Relaxed surfaces of MnTi2O4 (Fd-3m)

Miller indices refer to the conventional cell with roughly a = 8.6 Å. A slab's termination, or an adsorbate's site, needn't be the most stable one. Unless it was free, the lattice is the bulk crystal's, which may come from another functional.

A (100) slab (12 Mn, 48 O and 24 Ti atoms, net moment 51.9 μB), relaxed in r2SCAN:
84
Lattice="8.5505 0 0 0 8.5505 0 0 0 27.5258" pbc="T T F"
Mn 7.482 1.069 7.304
O 2.304 0.146 8.296
O 4.109 1.992 8.296
O 6.57 4.481 8.372
O 8.394 6.207 8.372
O 0.093 2.245 8.52
O 6.32 8.443 8.52
O 1.951 4.04 8.557
O 4.462 6.648 8.557
Ti 4.21 0.076 8.651
Ti 2.203 2.061 8.651
Ti 0.002 4.323 8.651
Ti 6.411 6.365 8.651
Mn 5.283 3.272 9.279
Mn 1.13 7.416 9.279
O 2.005 2.245 10.521
O 0.088 4.159 10.542
Ti 2.168 4.355 10.499
Ti 4.245 6.333 10.499
O 6.325 6.529 10.542
O 4.408 8.443 10.521
Ti 6.556 0.128 10.617
Ti 8.408 2.009 10.617
O 6.396 2.146 10.577
O 4.213 4.338 10.644
O 2.2 6.35 10.644
O 0.016 8.542 10.577
Mn 3.206 1.069 11.638
Mn 7.482 5.344 11.722
O 6.428 0.026 12.637
Ti 8.454 0.092 12.606
Ti 6.509 2.046 12.606
O 8.535 2.112 12.637
O 2.292 4.391 12.557
O 4.121 6.297 12.557
Ti 4.322 4.23 12.734
Ti 2.091 6.458 12.734
O 4.37 2.216 12.782
O 6.289 4.165 12.823
O 0.124 6.523 12.823
O 2.043 8.472 12.782
Mn 1.211 3.206 13.763
Mn 5.202 7.482 13.763
O 6.289 2.248 14.703
O 4.37 4.197 14.744
O 2.043 6.491 14.744
O 0.124 8.441 14.703
Ti 4.322 2.183 14.792
Ti 2.091 8.505 14.792
O 8.535 4.301 14.889
Ti 6.509 4.367 14.92
Ti 8.454 6.321 14.92
O 6.428 6.387 14.889
O 4.121 0.116 14.968
O 2.292 2.022 14.968
Mn 7.482 1.069 15.804
Mn 3.206 5.344 15.888
O 2.2 0.063 16.881
O 4.213 2.075 16.881
O 6.396 4.266 16.948
Ti 8.408 4.404 16.908
Ti 6.556 6.284 16.908
O 0.016 6.422 16.948
Ti 4.245 0.08 17.026
Ti 2.168 2.058 17.026
O 0.088 2.254 16.984
O 2.005 4.168 17.005
O 4.408 6.52 17.005
O 6.325 8.434 16.984
Mn 5.283 3.141 18.247
Mn 1.13 7.547 18.247
Ti 6.411 0.048 18.875
Ti 0.002 2.09 18.875
Ti 2.203 4.351 18.875
Ti 4.21 6.337 18.875
O 1.951 2.373 18.969
O 0.093 4.168 19.005
O 6.32 6.52 19.005
O 4.462 8.315 18.969
O 8.394 0.206 19.153
O 6.57 1.931 19.153
O 4.109 4.421 19.23
O 2.304 6.267 19.23
Mn 7.482 5.344 20.221

A (100) slab (6 Mn, 24 O and 12 Ti atoms, net moment 20.3 μB), relaxed in r2SCAN with the first 14 atoms held:
42
Lattice="6.0461 0 0 0 6.0461 0 0 0 26.546" pbc="T T F"
Mn 1.512 3.023 11.625
O 4.535 1.386 12.605
O 4.535 4.661 12.605
Ti 0 0 12.694
Ti 3.023 0 12.694
O 1.512 1.386 12.783
O 1.512 4.661 12.783
Mn 4.535 3.023 13.763
O 0.126 0 14.743
O 2.897 0 14.743
Ti 1.512 1.512 14.832
Ti 1.512 4.535 14.832
O 0.126 3.023 14.921
O 2.897 3.023 14.921
Mn 4.535 0 7.213
O 1.512 1.737 8.365
O 1.512 4.309 8.365
O 4.535 1.64 8.452
O 4.535 4.406 8.452
Ti 0.057 3.023 8.592
Ti 2.966 3.023 8.592
Mn 1.512 0 9.375
Ti 4.535 1.5 10.507
O 3.165 3.023 10.535
O 5.904 3.023 10.535
Ti 4.535 4.546 10.507
O 3.13 0 10.649
O 5.94 0 10.649
Mn 4.535 0 15.862
O 1.512 1.555 16.908
O 1.512 4.491 16.908
O 4.535 1.672 16.993
Ti 0.13 3.023 16.974
Ti 2.893 3.023 16.974
O 4.535 4.374 16.993
Mn 1.512 0 18.248
Ti 4.535 1.494 18.876
Ti 4.535 4.552 18.876
O 3.27 3.023 18.955
O 5.799 3.023 18.955
O 3.29 0 19.125
O 5.779 0 19.125

A (111) slab (12 Mn, 48 O and 24 Ti atoms, net moment 41.7 μB), relaxed in r2SCAN:
84
Lattice="6.0461 0 0 0 10.4722 0 0 0 29.5099" pbc="T T F"
Ti 4.535 2.822 7.754
Mn 1.512 4.485 7.778
Mn 4.535 9.587 8.211
O 4.535 1.045 8.389
O 3.035 3.523 8.678
O 6.034 3.523 8.678
O 1.512 0.82 8.815
O 4.535 6.084 8.829
O 0.073 8.669 8.78
O 2.95 8.669 8.78
O 1.512 6.143 8.869
Ti 1.512 9.51 9.715
Ti 0.033 1.723 9.772
Ti 2.99 1.723 9.772
Ti 0.011 6.954 9.777
Ti 3.012 6.954 9.777
Ti 4.535 4.443 9.887
O 4.535 2.572 10.839
O 1.512 7.871 10.888
O 0.156 0.064 10.997
O 2.867 0.064 10.997
O 1.512 2.432 11.037
O 4.535 7.637 11.019
O 3.186 5.33 11.089
O 5.883 5.33 11.089
Mn 1.512 4.362 11.636
Mn 4.535 9.575 11.646
Ti 1.512 0.872 12.296
Ti 4.535 6.101 12.424
Mn 4.535 2.577 12.853
Mn 1.512 7.887 12.891
O 0.129 1.672 13.56
O 2.894 1.672 13.56
O 4.535 4.444 13.58
O 3.122 6.926 13.585
O 5.947 6.926 13.585
O 1.512 9.783 13.55
O 1.512 4.375 13.669
O 4.535 9.593 13.687
Ti 3.031 5.221 14.735
Ti 6.038 5.221 14.735
Ti 3.031 0.015 14.775
Ti 6.038 0.015 14.775
Ti 1.512 2.618 14.755
Ti 4.535 7.854 14.755
O 1.512 0.861 15.841
O 4.535 6.115 15.823
O 4.535 0.792 15.93
O 3.122 8.783 15.925
O 5.947 8.783 15.925
O 0.129 3.564 15.95
O 2.894 3.564 15.95
O 1.512 5.925 15.96
Mn 1.512 7.821 16.619
Mn 4.535 2.659 16.657
Ti 4.535 9.607 17.086
Ti 1.512 4.364 17.214
Mn 1.512 0.874 17.874
Mn 4.535 6.134 17.864
O 3.186 10.378 18.421
O 5.883 10.378 18.421
O 1.512 2.804 18.473
O 0.156 5.172 18.513
O 2.867 5.172 18.513
O 4.535 8.072 18.491
O 1.512 7.838 18.622
O 4.535 2.664 18.671
Ti 4.535 0.793 19.623
Ti 0.033 3.514 19.738
Ti 2.99 3.514 19.738
Ti 0.011 8.754 19.733
Ti 3.012 8.754 19.733
Ti 1.512 6.198 19.795
O 1.512 9.565 20.641
O 1.512 4.416 20.695
O 0.073 7.039 20.73
O 2.95 7.039 20.73
O 4.535 9.624 20.681
O 3.035 1.713 20.832
O 6.034 1.713 20.832
O 4.535 4.191 21.121
Mn 4.535 6.121 21.299
Mn 1.512 0.752 21.732
Ti 4.535 2.414 21.756

A (311) slab (8 Mn, 32 O and 16 Ti atoms, net moment 26.1 μB), relaxed in r2SCAN with the first 22 atoms held:
56
Lattice="6.0461 0 0 -3.0231 10.0264 0 0 0 24.9586" pbc="T T F"
Ti 1.512 2.279 10.599
Ti 0 7.292 10.599
Ti 3.023 7.292 10.599
Mn 4.535 0.456 10.922
O -1.512 8.583 11.11
O 0.126 3.608 11.325
O 2.897 3.608 11.325
O 1.512 8.507 11.271
Ti 1.512 5.013 11.888
O 1.512 1.519 12.506
O 0.126 6.418 12.452
O 2.897 6.418 12.452
O 4.535 1.443 12.667
Mn -1.512 9.571 12.855
Ti 0 2.734 13.178
Ti 3.023 2.734 13.178
Ti 1.512 7.748 13.178
Mn -1.512 5.925 13.5
O 1.512 4.026 13.688
O 4.535 3.95 13.849
O 0.126 9.077 13.903
O 2.897 9.077 13.903
O 4.535 0.512 7.477
O 1.512 0.585 7.628
Mn 1.512 8.499 7.585
Ti -0.046 1.65 8.162
Ti 3.069 1.65 8.162
Mn 1.512 5.071 8.26
Ti -1.512 6.774 8.343
O 4.535 2.853 8.528
O 1.512 3.061 8.703
O -0.091 8.201 8.735
O 3.114 8.201 8.735
Ti -1.512 9.453 9.292
O 0.173 0.888 9.947
O 2.85 0.888 9.947
Mn 4.535 4.035 10.119
O -1.512 6.013 10.135
O 1.512 5.989 10.11
Ti 4.535 0.396 14.45
O 1.512 7.023 15.023
O -0.159 1.845 15.078
O 3.182 1.845 15.078
O -1.512 6.925 15.218
Ti 4.535 3.268 15.617
Mn 1.512 5.003 15.596
Mn 1.512 1.137 15.805
Ti 0.059 8.184 15.945
Ti 2.964 8.184 15.945
O 1.512 9.464 16.19
O -1.512 9.315 16.308
O -0.242 4.45 16.403
O 3.265 4.45 16.403
Ti -1.512 5.955 16.823
O -0.115 7.047 17.357
O 3.138 7.047 17.357

A (110) slab (8 Mn, 32 O and 16 Ti atoms, net moment 28 μB), relaxed in r2SCAN with the first 22 atoms held:
56
Lattice="6.0461 0 0 0 8.5505 0 0 0 26.6663" pbc="T T F"
Mn 1.512 1.069 11.885
O 3.149 2.227 11.885
O 5.92 2.227 11.885
Ti 0 4.275 11.885
Ti 3.023 4.275 11.885
O 0.126 6.324 11.885
O 2.897 6.324 11.885
Mn 4.535 7.482 11.885
O 4.535 4.186 13.27
O 1.512 4.364 13.27
Ti 4.535 2.138 13.396
Ti 1.512 6.413 13.396
O 4.535 0.089 13.522
O 1.512 8.461 13.522
Ti 0 0 14.908
Ti 3.023 0 14.908
O 3.149 2.049 14.908
O 5.92 2.049 14.908
Mn 1.512 3.206 14.908
Mn 4.535 5.344 14.908
O 0.126 6.502 14.908
O 2.897 6.502 14.908
O 4.535 0.328 7.563
O 1.512 8.223 7.563
Ti 4.535 2.338 7.745
Ti 1.512 6.213 7.745
Mn 1.512 3.434 8.689
Mn 4.535 5.116 8.689
Ti 0 0 8.773
Ti 3.023 0 8.773
O 0.023 2.022 8.96
O 3 2.022 8.96
O 3.046 6.529 8.96
O 6.023 6.529 8.96
O 4.535 0.148 10.216
O 1.512 8.403 10.216
Ti 4.535 2.154 10.331
Ti 1.512 6.396 10.331
O 4.535 4.209 10.544
O 1.512 4.341 10.544
O 4.535 0.159 16.341
O 1.512 8.392 16.341
Ti 4.535 2.201 16.482
O 4.535 4.152 16.545
O 1.512 4.399 16.545
Ti 1.512 6.349 16.482
Mn 1.512 1.274 17.664
Mn 4.535 7.276 17.664
O 3.122 2.332 17.754
O 5.947 2.332 17.754
O 0.099 6.219 17.754
O 2.924 6.219 17.754
Ti 0 4.275 18.126
Ti 3.023 4.275 18.126
O 1.512 4.161 19.152
O 4.535 4.389 19.152
